Relaxed surfaces of AsGaO3 (P6322)

Miller indices refer to the conventional cell with roughly a = 4.9 Å, c = 12.6 Å. A slab's termination, or an adsorbate's site, needn't be the most stable one. Unless it was free, the lattice is the bulk crystal's, which may come from another functional.

A (0001) slab (4 As, 4 Ga and 12 O atoms), relaxed in r2SCAN+rVV10:
20
Lattice="4.8812 0 0 -2.4406 4.2273 0 0 0 24.0885" pbc="T T F"
As 0 2.818 6.958
O 0.806 1.422 7.775
O -1.613 2.818 7.775
O 0.806 4.215 7.775
Ga 0 0 8.867
Ga 2.441 1.409 8.868
O -0.805 1.421 9.96
O 1.613 2.82 9.96
O -0.808 4.214 9.96
As 0 2.818 10.778
As 2.441 1.409 13.31
O 1.633 0.013 14.128
O 4.053 1.408 14.128
O 1.636 2.806 14.128
Ga 0 0 15.221
Ga 0 2.818 15.22
O 3.247 0.013 16.314
O 0.828 1.409 16.314
O 3.247 2.806 16.314
As 2.441 1.409 17.131
